Relaxed point defects in Bi3Al5O12 (Ia-3d)

Each is one defect in a periodic cell, named by the atoms that it adds and removes. Nearby atoms may have rearranged, and its site needn't be the most stable one. Unless it was free, the lattice is the bulk crystal's, which may come from another functional.

One O vacancy (Al20Bi12O47, charge +2), loosely relaxed in r2SCAN:
79
Lattice="6.1343 6.1343 -6.1343 6.1343 6.1343 6.1343 6.1343 -6.1343 -6.1343" pbc="T T T"
Al 9.25 3.028 -9.17
O 13.558 2.511 -8.764
Al 10.337 -0.595 -8.505
O 9.624 1.061 -8.473
Al 12.274 3.05 -7.653
O 9.791 -2.166 -7.575
O 8.654 3.467 -7.416
O 7.885 -0.361 -6.623
O 12.829 4.343 -6.558
O 6.702 -4.371 -6.542
O 11.72 1.783 -6.547
Al 9.216 4.598 -6.164
Al 9.135 -1.473 -6.076
Bi 9.154 1.569 -6.121
Bi 15.37 4.615 -6.11
Al 12.267 6.116 -6.146
O 6.647 1.823 -5.697
O 7.96 5.792 -5.674
O 14.084 6.541 -5.567
O 10.473 -0.412 -5.542
O 8.595 -2.631 -4.873
O 14.754 2.613 -4.926
O 9.758 3.534 -4.858
Bi 6.213 -2.889 -4.581
Al 6.131 3.116 -4.582
Bi 12.255 3.06 -4.605
O 12.731 0.584 -4.389
O 11.816 5.578 -4.351
O 6.552 -0.622 -4.311
O 15.711 4.825 -3.791
O 9.58 7.396 -3.704
O 8.773 1.267 -3.633
O 4.861 2.519 -3.474
O 7.415 3.633 -3.462
O 13.554 8.584 -3.473
Bi 10.721 -0.04 -3.193
Al 15.288 3.054 -3.153
Bi 13.736 6.207 -3.182
Al 7.681 -0.004 -3.054
Bi 4.59 0.058 -3.07
Al 9.208 3.07 -3.075
Al 10.702 6.145 -3.092
Bi 7.67 6.148 -2.963
O 13.525 3.588 -2.661
O 4.881 -2.523 -2.641
O 10.977 2.541 -2.64
O 8.813 -1.26 -2.531
O 2.663 1.282 -2.511
O 9.516 4.941 -2.505
O 6.573 0.586 -1.797
O 5.819 5.522 -1.763
O 11.817 6.723 -1.825
Bi 6.29 2.958 -1.516
Al 12.267 3.047 -1.53
Bi 12.222 9.146 -1.534
O 9.827 8.756 -1.308
O 8.638 2.619 -1.24
O 7.97 6.539 -0.682
O 4.321 -0.382 -0.577
O 10.548 0.416 -0.46
O 11.719 4.328 -0.402
Bi 3.069 1.49 0.023
Al 9.254 1.515 0.038
Al 6.17 6.143 0.005
Al 12.247 6.157 -0.015
Al 9.226 7.658 -0.05
Bi 9.19 4.565 0.099
O 5.596 1.791 0.431
O 6.768 4.333 0.45
O 11.798 10.57 0.45
O 10.461 6.54 0.578
O 9.787 2.599 1.331
Al 6.159 3.064 1.534
O 8.821 4.866 2.473
O 4.869 3.628 2.616
Al 7.701 6.144 2.997
Al 3.076 3.074 3.063
O 6.578 5.515 4.197
Al 6.224 6.086 5.848

One O vacancy (Al20Bi12O47, charge +1, atomic moments summing to 0.7 μB), loosely relaxed in r2SCAN:
79
Lattice="6.1343 6.1343 -6.1343 6.1343 6.1343 6.1343 6.1343 -6.1343 -6.1343" pbc="T T T"
Al 9.231 3.052 -9.18
O 13.58 2.512 -8.719
Al 10.336 -0.578 -8.509
O 9.605 1.06 -8.45
O 9.792 -2.16 -7.575
Al 12.276 3.06 -7.643
O 8.657 3.466 -7.414
O 6.721 -4.37 -6.603
O 7.887 -0.371 -6.625
O 12.83 4.35 -6.551
O 11.723 1.79 -6.537
Al 9.232 4.594 -6.169
Al 9.131 -1.485 -6.062
Al 6.124 -0.007 -6.118
Bi 9.15 1.56 -6.122
Bi 15.372 4.624 -6.106
O 6.655 1.827 -5.715
O 7.978 5.78 -5.689
O 14.084 6.54 -5.565
O 10.465 -0.409 -5.537
O 8.604 -2.664 -4.876
O 14.757 2.641 -4.921
O 9.777 3.533 -4.864
Bi 6.12 -3.124 -4.578
Al 6.135 3.106 -4.589
Bi 12.25 3.066 -4.605
O 12.712 0.588 -4.357
O 6.539 -0.552 -4.308
O 11.808 5.591 -4.345
O 15.718 4.833 -3.791
O 9.575 7.393 -3.727
O 8.786 1.274 -3.626
O 4.863 2.522 -3.483
O 7.417 3.626 -3.481
O 13.555 8.586 -3.481
Bi 10.73 -0.014 -3.168
Bi 13.709 6.199 -3.16
Bi 4.616 0.031 -3.103
Al 7.68 0.001 -3.065
Al 9.218 3.091 -3.076
Al 15.296 3.061 -3.149
Al 10.667 6.127 -3.079
Bi 7.52 6.25 -3.089
O 13.526 3.623 -2.666
O 4.874 -2.551 -2.631
O 10.992 2.504 -2.649
O 8.811 -1.258 -2.533
O 2.662 1.298 -2.526
O 9.588 4.873 -2.462
O 6.582 0.588 -1.791
O 5.813 5.548 -1.755
O 11.811 6.711 -1.823
Bi 6.306 2.972 -1.523
Al 12.269 3.064 -1.543
Bi 12.22 9.148 -1.535
O 9.836 8.758 -1.303
O 8.636 2.608 -1.243
O 4.338 -0.391 -0.573
O 7.967 6.546 -0.577
O 10.549 0.428 -0.459
O 11.703 4.311 -0.403
Al 6.135 -0.01 -0.012
Bi 3.093 1.495 0.02
Al 9.247 1.519 0.046
Bi 9.222 4.618 -0.021
Al 6.188 6.143 0.023
Al 9.22 7.674 -0.035
O 5.602 1.796 0.424
O 6.749 4.332 0.441
O 11.791 10.558 0.44
O 10.468 6.551 0.569
O 9.803 2.583 1.341
Al 6.159 3.069 1.531
O 8.824 4.867 2.484
O 4.871 3.619 2.618
Al 7.708 6.144 3.011
Al 3.077 3.076 3.056
O 6.581 5.517 4.217
Al 6.229 6.096 5.879

One Al vacancy (Al19Bi12O48, charge -3), loosely relaxed in r2SCAN:
79
Lattice="6.1343 6.1343 -6.1343 6.1343 6.1343 6.1343 6.1343 -6.1343 -6.1343" pbc="T T T"
O 11.828 0.607 -10.479
Al 10.736 0 -9.202
Al 9.196 3.056 -9.193
O 13.519 2.539 -8.787
O 9.645 1.276 -8.595
Al 12.259 3.044 -7.676
O 8.65 3.463 -7.381
O 7.955 -0.414 -6.663
O 11.683 1.778 -6.583
O 12.866 4.3 -6.614
O 6.688 -4.313 -6.53
Al 9.215 -1.526 -6.159
Bi 9.239 1.516 -6.211
Al 6.174 0.033 -6.1
Al 9.203 4.59 -6.129
Bi 15.375 4.617 -6.059
Al 6.144 6.142 -6.124
O 6.731 1.833 -5.654
O 10.479 -0.428 -5.573
O 7.951 5.704 -5.557
O 14.089 6.548 -5.606
O 8.61 -2.588 -4.901
O 14.785 2.672 -4.888
O 9.773 3.503 -4.839
Bi 6.101 -3.143 -4.58
Al 6.124 3.091 -4.592
Bi 12.179 3.216 -4.599
O 12.014 5.42 -4.457
O 12.689 0.485 -4.352
O 6.545 -0.546 -4.326
O 9.457 7.521 -3.782
O 15.778 4.859 -3.675
O 8.797 1.257 -3.612
O 4.859 2.505 -3.496
O 7.385 3.596 -3.482
O 13.523 8.623 -3.498
Al 9.166 -3.034 -3.1
Bi 4.573 0.001 -3.066
Al 7.671 -0.001 -3.068
Bi 10.767 0 -3.067
Al 15.33 3.078 -3.076
Bi 7.922 6.134 -3.066
Bi 13.547 6.137 -3.065
Al 9.165 3.033 -3.035
O 4.859 -2.504 -2.638
O 2.649 1.283 -2.584
O 10.994 2.506 -2.618
O 13.523 3.646 -2.637
O 8.797 -1.257 -2.523
O 9.458 4.747 -2.352
O 6.546 0.545 -1.809
O 5.693 5.526 -1.79
O 12.013 6.849 -1.677
Bi 6.1 3.143 -1.554
Al 12.27 3.072 -1.523
Bi 12.181 9.05 -1.536
O 3.657 3.514 -1.29
O 9.773 8.765 -1.296
O 8.609 2.587 -1.234
O 4.346 -0.449 -0.561
O 10.479 0.428 -0.561
O 7.951 6.564 -0.578
O 11.7 4.361 -0.436
Bi 9.291 4.603 -0.154
Al 6.174 -0.033 -0.035
Al 9.215 1.525 0.025
Al 6.143 6.126 -0.011
Al 9.204 7.679 -0.006
Bi 3.158 1.532 0.153
O 5.566 1.773 0.435
O 6.687 4.313 0.396
O 11.683 10.49 0.448
O 10.48 6.582 0.561
O 9.791 2.621 1.29
Al 6.135 3.062 1.523
O 4.86 3.627 2.618
O 8.784 4.851 2.583
Al 7.669 6.134 3.067
O 6.555 5.649 4.351

One Al vacancy (Al19Bi12O48, charge -2, atomic moments summing to 0.9 μB), loosely relaxed in r2SCAN:
79
Lattice="6.1343 6.1343 -6.1343 6.1343 6.1343 6.1343 6.1343 -6.1343 -6.1343" pbc="T T T"
O 11.864 0.602 -10.46
Al 10.74 -0.001 -9.202
Al 9.196 3.057 -9.194
O 13.516 2.526 -8.786
O 9.634 1.267 -8.598
Al 12.256 3.043 -7.676
O 8.651 3.466 -7.382
O 7.957 -0.414 -6.664
O 11.684 1.774 -6.586
O 12.863 4.303 -6.615
O 6.689 -4.313 -6.532
Al 9.215 -1.527 -6.157
Bi 9.234 1.518 -6.205
Al 6.175 0.032 -6.102
Al 9.205 4.59 -6.126
Bi 15.369 4.62 -6.063
O 6.727 1.831 -5.653
O 10.483 -0.428 -5.579
O 14.091 6.549 -5.605
O 7.954 5.709 -5.546
O 8.608 -2.592 -4.898
O 14.785 2.669 -4.887
O 9.776 3.505 -4.835
Bi 6.111 -3.122 -4.586
Al 6.122 3.091 -4.593
Bi 12.185 3.218 -4.599
O 12.031 5.417 -4.45
O 6.542 -0.552 -4.324
O 12.685 0.493 -4.348
O 9.43 7.506 -3.782
O 15.768 4.867 -3.671
O 8.797 1.256 -3.615
O 4.859 2.506 -3.492
O 7.382 3.608 -3.483
O 13.521 8.616 -3.495
Al 9.162 -3.035 -3.096
Bi 4.569 0 -3.066
Al 7.668 0 -3.068
Bi 10.769 0.001 -3.065
Al 15.33 3.077 -3.075
Bi 7.898 6.134 -3.07
Bi 13.563 6.134 -3.069
Al 9.162 3.035 -3.039
O 4.859 -2.505 -2.643
O 2.65 1.282 -2.572
O 10.986 2.513 -2.616
O 13.522 3.651 -2.64
O 8.797 -1.257 -2.52
O 9.429 4.762 -2.353
O 6.542 0.551 -1.811
O 5.729 5.531 -1.809
O 12.031 6.851 -1.685
Bi 6.112 3.122 -1.549
Al 12.268 3.075 -1.524
Bi 12.186 9.052 -1.534
O 3.661 3.516 -1.29
O 9.775 8.763 -1.299
O 8.607 2.591 -1.237
O 4.346 -0.446 -0.558
O 10.483 0.429 -0.554
O 7.955 6.558 -0.59
O 11.695 4.364 -0.438
Bi 9.285 4.6 -0.138
Al 0.012 0.007 0.008
Al 6.175 -0.032 -0.033
Al 9.215 1.527 0.022
Al 6.146 6.127 -0.009
Al 9.205 7.679 -0.009
Bi 3.15 1.529 0.138
O 5.56 1.771 0.438
O 6.688 4.314 0.398
O 11.684 10.494 0.451
O 10.479 6.579 0.558
O 9.795 2.618 1.29
Al 6.134 3.059 1.523
O 4.852 3.621 2.616
O 8.784 4.853 2.571
Al 7.669 6.134 3.067
O 6.551 5.642 4.347

One Bi vacancy (Al20Bi11O48, charge -3), relaxed in r2SCAN:
79
Lattice="6.1343 6.1343 -6.1343 6.1343 6.1343 6.1343 6.1343 -6.1343 -6.1343" pbc="T T T"
O 11.825 0.631 -10.52
Al 10.853 0 -9.202
Al 15.297 3.036 -9.204
O 13.526 2.64 -8.775
O 9.658 1.247 -8.631
Al 12.281 3.087 -7.651
O 8.635 3.443 -7.402
O 7.944 -0.418 -6.722
O 6.703 -4.334 -6.569
O 11.698 1.804 -6.556
O 12.838 4.334 -6.509
Al 9.193 4.583 -6.153
Al 9.203 -1.552 -6.148
Al 6.134 -0.015 -6.131
Bi 9.23 1.509 -6.148
Bi 15.364 4.623 -6.121
Al 6.179 6.137 -6.101
O 6.703 1.8 -5.757
O 7.949 5.708 -5.706
O 10.461 -0.428 -5.561
O 14.079 6.552 -5.546
O 8.636 -2.631 -4.867
O 14.771 2.69 -4.866
O 9.779 3.486 -4.872
Al 6.147 3.048 -4.617
Bi 12.248 3.078 -4.577
Bi 6.111 -3.253 -4.532
O 6.56 -0.507 -4.34
O 12.666 0.581 -4.316
O 11.819 5.563 -4.315
O 9.654 7.454 -3.698
O 8.808 1.249 -3.647
O 15.791 4.888 -3.638
O 4.857 2.512 -3.513
O 7.393 3.494 -3.493
O 13.531 8.613 -3.486
Bi 4.606 0 -3.067
Al 7.674 0 -3.067
Bi 10.736 0.002 -3.065
Al 3.071 3.064 -3.052
Al 9.164 3.099 -3.065
Al 10.624 6.135 -3.067
Bi 13.803 6.135 -3.067
O 4.857 -2.512 -2.62
O 2.648 1.271 -2.561
O 11.014 2.493 -2.637
O 13.531 3.655 -2.647
O 8.809 -1.249 -2.487
O 9.654 4.814 -2.437
O 6.56 0.506 -1.793
O 11.819 6.705 -1.818
O 5.688 5.503 -1.748
Bi 6.111 3.254 -1.601
Bi 12.247 9.19 -1.556
Al 12.271 3.081 -1.514
O 8.637 2.632 -1.267
O 3.625 3.495 -1.285
O 9.776 8.779 -1.265
O 4.349 -0.446 -0.553
O 10.461 0.428 -0.572
O 11.715 4.352 -0.427
O 7.948 6.56 -0.428
Bi 9.229 4.668 -0.186
Al 6.135 0.014 -0.003
Al 9.203 1.552 0.014
Al 6.177 6.131 -0.032
Al 9.193 7.685 0.019
Bi 3.097 1.467 0.187
O 5.58 1.782 0.428
O 6.702 4.334 0.437
O 11.698 10.465 0.423
O 10.482 6.58 0.555
O 9.759 2.64 1.285
Al 6.136 3.052 1.516
O 4.878 3.64 2.639
O 8.781 4.863 2.562
Al 9.206 3.071 3.053
Al 7.666 6.135 3.068
O 6.531 5.555 4.317

One interstitial O atom (Al20Bi12O49, charge -2), relaxed in r2SCAN:
81
Lattice="6.1343 6.1343 -6.1343 6.1343 6.1343 6.1343 6.1343 -6.1343 -6.1343" pbc="T T T"
O 11.809 0.221 -10.662
Al 9.205 -3.053 -9.202
Al 10.771 0.14 -9.18
O 11.847 1.538 -8.795
O 13.728 2.833 -8.742
O 9.426 1.248 -8.577
Al 12.24 2.931 -7.712
O 8.651 3.484 -7.396
O 7.916 -0.441 -6.715
O 6.706 -4.367 -6.566
O 12.793 4.275 -6.548
O 11.639 1.821 -6.369
Al 9.207 -1.531 -6.162
Bi 15.346 4.602 -6.151
Al 6.123 -0.037 -6.117
Bi 9.179 1.535 -6.119
Al 9.223 4.601 -6.148
O 6.693 1.766 -5.707
O 10.454 -0.415 -5.588
O 7.959 5.703 -5.647
O 14.074 6.536 -5.586
O 8.704 -2.63 -4.895
O 14.78 2.667 -4.877
O 9.777 3.512 -4.855
Al 6.132 3.073 -4.629
Bi 12.25 3.117 -4.614
Bi 6.098 -3.194 -4.449
O 11.779 5.564 -4.363
O 6.569 -0.572 -4.327
O 12.744 0.567 -4.344
O 8.77 1.301 -3.631
O 15.74 4.93 -3.596
O 9.628 7.436 -3.648
O 13.54 8.637 -3.552
O 4.859 2.579 -3.509
O 7.388 3.638 -3.508
Al 7.691 -0.004 -3.07
Al 9.176 3.107 -3.063
Al 10.687 6.137 -3.079
Bi 13.805 6.088 -3.055
Bi 4.631 -0.067 -3.014
Bi 10.76 0.1 -3.031
Bi 7.503 6.281 -3.034
O 4.834 -2.33 -2.636
O 10.992 2.528 -2.618
O 13.555 3.64 -2.585
O 8.915 -1.161 -2.495
O 2.649 1.277 -2.497
O 9.595 4.88 -2.456
O 6.57 0.493 -1.798
O 5.697 5.408 -1.769
O 11.812 6.673 -1.797
Bi 6.076 3.14 -1.572
Bi 12.229 9.104 -1.563
Al 12.273 3.066 -1.494
O 8.654 2.654 -1.256
O 3.657 3.486 -1.28
O 9.849 8.783 -1.263
O 4.34 -0.414 -0.597
O 10.457 0.418 -0.648
O 7.9 6.612 -0.607
O 11.653 4.324 -0.401
Bi 9.256 4.602 -0.065
Al 6.128 -0.009 -0.011
Bi 3.051 1.536 0.014
Al 9.207 1.522 -0.008
Al 6.125 6.123 0.05
Al 9.204 7.682 -0.011
O 11.691 10.361 0.278
O 5.557 1.793 0.412
O 6.699 4.341 0.413
O 10.45 6.549 0.54
O 9.808 2.593 1.296
Al 6.139 3.065 1.501
O 8.784 4.865 2.497
O 4.905 3.655 2.636
Al 3.145 3.141 3.023
Al 9.147 3.081 3.068
Al 7.694 6.138 3.057
O 6.559 5.549 4.291
Al 6.174 6.062 6.052

One interstitial O atom (Al20Bi12O49, charge -1, atomic moments summing to 0.9 μB), loosely relaxed in r2SCAN:
81
Lattice="6.1343 6.1343 -6.1343 6.1343 6.1343 6.1343 6.1343 -6.1343 -6.1343" pbc="T T T"
O 11.743 -0.038 -10.62
Al 10.739 0.077 -9.113
O 11.928 1.47 -9.099
O 13.694 2.938 -8.738
O 9.464 1.249 -8.56
Al 12.235 2.939 -7.754
O 8.637 3.491 -7.402
O 7.918 -0.434 -6.713
O 6.676 -4.349 -6.501
O 11.667 1.788 -6.499
O 12.786 4.283 -6.545
Al 9.217 -1.518 -6.156
Bi 15.289 4.605 -6.19
Bi 9.173 1.545 -6.126
Al 9.209 4.602 -6.149
Al 12.257 6.119 -6.13
O 6.698 1.782 -5.705
O 10.463 -0.406 -5.58
O 7.941 5.709 -5.621
O 14.066 6.544 -5.581
O 8.691 -2.603 -4.871
O 14.761 2.662 -4.88
O 9.773 3.506 -4.865
Al 6.128 3.074 -4.617
Bi 12.263 3.085 -4.635
Bi 6.242 -2.971 -4.485
O 12.746 0.582 -4.374
O 11.791 5.559 -4.351
O 6.585 -0.557 -4.322
O 8.769 1.309 -3.631
O 9.594 7.424 -3.63
O 4.858 2.567 -3.5
O 7.393 3.653 -3.5
O 15.703 4.904 -3.538
O 13.532 8.641 -3.512
Al 9.195 3.093 -3.058
Al 15.327 3.078 -3.062
Bi 7.576 6.103 -3.063
Al 10.701 6.144 -3.074
Bi 4.599 -0.037 -3.006
Al 7.692 0.022 -3.045
Bi 10.76 0.11 -3.047
Bi 13.808 6.081 -3.046
O 4.83 -2.364 -2.634
O 10.989 2.509 -2.616
O 13.53 3.614 -2.603
O 8.923 -1.131 -2.463
O 2.652 1.273 -2.495
O 9.609 4.873 -2.479
O 6.558 0.514 -1.784
O 11.807 6.726 -1.795
O 5.703 5.41 -1.745
Bi 12.248 9.126 -1.571
Bi 6.081 3.11 -1.544
Al 12.256 3.061 -1.492
O 8.646 2.653 -1.258
O 3.65 3.47 -1.256
O 9.824 8.791 -1.261
O 4.324 -0.401 -0.587
O 10.469 0.423 -0.625
O 7.92 6.584 -0.628
O 11.67 4.361 -0.428
Bi 3.066 1.537 0.037
Al 9.21 1.528 0.001
Bi 9.245 4.579 -0.009
Al 6.14 6.116 0.021
Al 12.248 6.135 0.003
Al 9.198 7.673 -0.012
O 11.701 10.402 0.311
O 5.543 1.793 0.43
O 6.713 4.328 0.425
O 10.455 6.558 0.563
O 9.778 2.612 1.29
Al 6.141 3.064 1.518
O 8.787 4.871 2.489
O 4.897 3.638 2.647
Al 7.691 6.149 3.033
Al 3.14 3.132 3.059
Al 9.176 3.072 3.061
O 6.566 5.578 4.279
Al 6.167 6.097 6.016

One interstitial O atom (Al20Bi12O49, charge -3, atomic moments summing to 0.8 μB), relaxed in r2SCAN:
81
Lattice="6.1343 6.1343 -6.1343 6.1343 6.1343 6.1343 6.1343 -6.1343 -6.1343" pbc="T T T"
O 11.731 0.168 -10.679
Al 9.194 -3.071 -9.186
Al 10.77 0.124 -9.163
O 11.859 1.538 -8.806
O 13.741 2.893 -8.665
O 9.434 1.245 -8.578
Al 12.222 2.947 -7.711
O 8.63 3.472 -7.407
O 7.934 -0.442 -6.711
O 6.662 -4.397 -6.635
O 12.768 4.291 -6.526
O 11.641 1.824 -6.376
Al 9.23 -1.52 -6.153
Al 9.215 4.591 -6.169
Al 6.133 -0.044 -6.108
Bi 9.179 1.535 -6.119
Bi 15.339 4.601 -6.145
O 6.703 1.768 -5.716
O 7.919 5.655 -5.676
O 10.466 -0.4 -5.57
O 14.069 6.538 -5.58
O 8.736 -2.581 -4.854
O 14.774 2.665 -4.872
O 9.773 3.512 -4.873
Al 6.122 3.062 -4.635
Bi 12.254 3.116 -4.62
Bi 6.255 -3.301 -4.466
O 11.786 5.569 -4.352
O 6.584 -0.535 -4.323
O 12.746 0.572 -4.346
O 8.779 1.3 -3.641
O 15.719 4.914 -3.571
O 9.694 7.466 -3.604
O 13.542 8.634 -3.552
O 4.849 2.588 -3.509
O 7.384 3.603 -3.524
Bi 7.523 6.373 -3.19
Al 7.696 0.008 -3.062
Bi 10.766 0.101 -3.056
Al 9.169 3.114 -3.072
Al 10.709 6.132 -3.055
Bi 13.813 6.087 -3.058
Bi 4.644 -0.109 -3.008
O 4.803 -2.335 -2.579
O 10.977 2.528 -2.639
O 13.545 3.635 -2.591
O 8.929 -1.139 -2.474
O 2.644 1.269 -2.496
O 9.623 4.868 -2.471
O 6.57 0.484 -1.787
O 11.834 6.674 -1.783
O 5.643 5.409 -1.743
Bi 6.068 3.181 -1.583
Bi 12.253 9.104 -1.569
Al 12.249 3.071 -1.515
O 8.652 2.65 -1.268
O 3.634 3.467 -1.257
O 9.86 8.793 -1.244
O 10.437 0.41 -0.663
O 4.318 -0.395 -0.572
O 7.912 6.613 -0.583
O 11.666 4.337 -0.43
Bi 9.278 4.601 -0.082
Al 6.114 0.007 0.001
Al 9.199 1.526 -0.009
Al 6.148 6.128 0.024
Al 9.204 7.679 -0.004
Bi 2.995 1.536 0.069
O 11.671 10.342 0.265
O 5.557 1.801 0.418
O 6.701 4.343 0.414
O 10.462 6.553 0.542
O 9.78 2.59 1.284
Al 6.142 3.069 1.502
O 8.782 4.863 2.494
O 4.92 3.678 2.645
Al 9.172 3.077 3.048
Al 3.162 3.16 3.064
Al 7.694 6.136 3.053
O 6.551 5.526 4.276
Al 6.133 6.044 6.033

One interstitial Al atom (Al21Bi12O48, charge +3), loosely relaxed in r2SCAN:
81
Lattice="6.1343 6.1343 -6.1343 6.1343 6.1343 6.1343 6.1343 -6.1343 -6.1343" pbc="T T T"
O 11.678 0.468 -10.336
Al 10.703 1.799 -9.773
Al 10.74 -0.541 -9.034
O 13.56 2.539 -8.817
O 10.88 3.294 -8.814
O 9.777 0.896 -8.587
Al 12.29 3.026 -7.676
O 8.574 3.563 -7.37
O 7.958 -0.39 -6.721
O 11.777 1.741 -6.584
O 12.773 4.328 -6.598
O 6.68 -4.279 -6.496
Al 9.276 -1.474 -6.219
Bi 9.207 1.542 -6.075
Al 9.174 4.636 -6.095
Bi 15.313 4.596 -6.14
Al 12.249 6.103 -6.144
O 6.734 1.824 -5.734
O 10.506 -0.391 -5.575
O 14.033 6.511 -5.595
O 7.928 5.793 -5.527
O 8.68 -2.538 -4.9
O 14.708 2.576 -4.883
O 9.764 3.51 -4.863
Bi 6.543 -2.707 -4.748
Bi 12.263 3.034 -4.641
Al 6.178 3.08 -4.607
O 6.631 -0.507 -4.374
O 12.677 0.595 -4.333
O 11.852 5.553 -4.329
O 15.682 4.701 -3.769
O 8.787 1.291 -3.681
O 9.629 7.423 -3.677
O 4.886 2.445 -3.535
O 7.42 3.668 -3.487
O 13.512 8.68 -3.416
Bi 4.625 0.217 -3.179
Bi 10.756 -0.004 -3.073
Al 15.279 3.029 -3.099
Al 9.216 3.078 -3.084
Bi 7.71 6.131 -3.075
Bi 13.766 6.055 -3.075
Al 10.741 6.16 -3.087
Al 7.708 0.035 -3.042
Al 9.24 9.213 -3.031
O 13.512 3.632 -2.659
O 10.979 2.5 -2.648
O 8.784 -1.257 -2.497
O 2.684 1.3 -2.472
O 9.612 4.908 -2.47
O 6.545 0.576 -1.819
O 11.861 6.744 -1.832
O 5.867 5.378 -1.739
Al 12.243 3.055 -1.556
Bi 6.244 3.022 -1.475
Bi 12.177 9.203 -1.497
O 3.696 3.602 -1.373
O 8.622 2.656 -1.279
O 9.794 8.755 -1.278
O 4.3 -0.387 -0.554
O 7.998 6.483 -0.575
O 10.451 0.419 -0.534
O 11.78 4.393 -0.458
Al 9.132 1.494 -0.05
Al 12.298 6.212 -0.07
Al 12.256 0.022 -0.012
Bi 3.162 1.503 -0.001
Bi 9.219 4.642 -0.04
Al 6.176 6.103 0.025
Al 9.206 7.664 -0.012
O 11.719 10.496 0.447
O 5.56 1.788 0.453
O 6.774 4.299 0.462
O 10.505 6.576 0.556
O 9.633 2.511 1.346
Al 6.124 3.067 1.561
O 8.759 5.019 2.446
O 4.85 3.659 2.643
Al 8.9 3.424 3.148
Al 7.644 6.234 3.086
O 6.555 5.637 4.347

One interstitial Al atom (Al21Bi12O48, charge +2, atomic moments summing to 0.8 μB), loosely relaxed in r2SCAN:
81
Lattice="6.1343 6.1343 -6.1343 6.1343 6.1343 6.1343 6.1343 -6.1343 -6.1343" pbc="T T T"
O 11.696 0.461 -10.395
Al 10.868 1.951 -9.905
Al 10.737 -0.409 -9.103
O 13.575 2.536 -8.825
O 10.888 3.392 -8.795
O 9.808 1.062 -8.723
Al 12.297 3.053 -7.697
O 8.56 3.549 -7.377
O 7.965 -0.426 -6.671
O 6.655 -4.312 -6.556
O 11.786 1.761 -6.597
O 12.807 4.328 -6.587
Al 9.305 -1.508 -6.178
Bi 9.186 1.542 -6.065
Al 9.165 4.629 -6.103
Bi 15.313 4.589 -6.141
Al 12.25 6.101 -6.135
O 6.733 1.818 -5.715
O 10.508 -0.364 -5.576
O 14.028 6.519 -5.562
O 7.911 5.763 -5.518
Bi 6.651 -2.701 -4.867
O 14.703 2.595 -4.883
O 9.738 3.496 -4.868
O 8.98 -2.638 -4.847
Bi 12.276 3.015 -4.65
Al 6.151 3.068 -4.593
O 6.55 -0.438 -4.339
O 12.682 0.592 -4.333
O 11.876 5.551 -4.308
O 8.773 1.284 -3.687
O 15.687 4.715 -3.713
O 9.647 7.387 -3.623
O 4.865 2.434 -3.522
O 7.398 3.65 -3.476
O 13.507 8.638 -3.422
Bi 10.743 -0.006 -3.065
Bi 4.613 0.167 -3.144
Al 15.276 3.024 -3.074
Al 9.195 3.07 -3.087
Bi 7.72 6.142 -3.078
Al 10.757 6.127 -3.058
Bi 13.778 6.097 -3.092
Al 7.68 0.04 -3.04
Al 9.273 9.202 -3.024
O 10.961 2.486 -2.67
O 13.496 3.629 -2.661
O 8.774 -1.248 -2.502
O 2.656 1.285 -2.49
O 9.6 4.887 -2.485
O 6.543 0.577 -1.791
O 5.795 5.401 -1.755
O 11.871 6.729 -1.811
Al 12.214 3.057 -1.573
Bi 6.202 3.049 -1.486
Bi 12.223 9.225 -1.488
O 8.61 2.646 -1.283
O 3.668 3.525 -1.329
O 9.787 8.769 -1.257
O 7.979 6.49 -0.587
O 4.318 -0.417 -0.53
O 10.433 0.425 -0.542
O 11.651 4.392 -0.499
Al 12.251 0.017 -0.008
Bi 3.187 1.522 0.006
Al 9.117 1.5 -0.043
Bi 9.237 4.624 -0.042
Al 6.167 6.113 0.011
Al 12.278 6.208 -0.047
Al 9.186 7.663 -0.01
O 5.543 1.784 0.469
O 6.719 4.303 0.455
O 11.693 10.482 0.451
O 10.477 6.576 0.564
O 9.601 2.554 1.327
Al 6.118 3.067 1.572
O 8.738 4.961 2.466
O 4.915 3.671 2.727
Al 8.94 3.333 3.141
Al 7.64 6.198 3.088
O 6.541 5.608 4.35
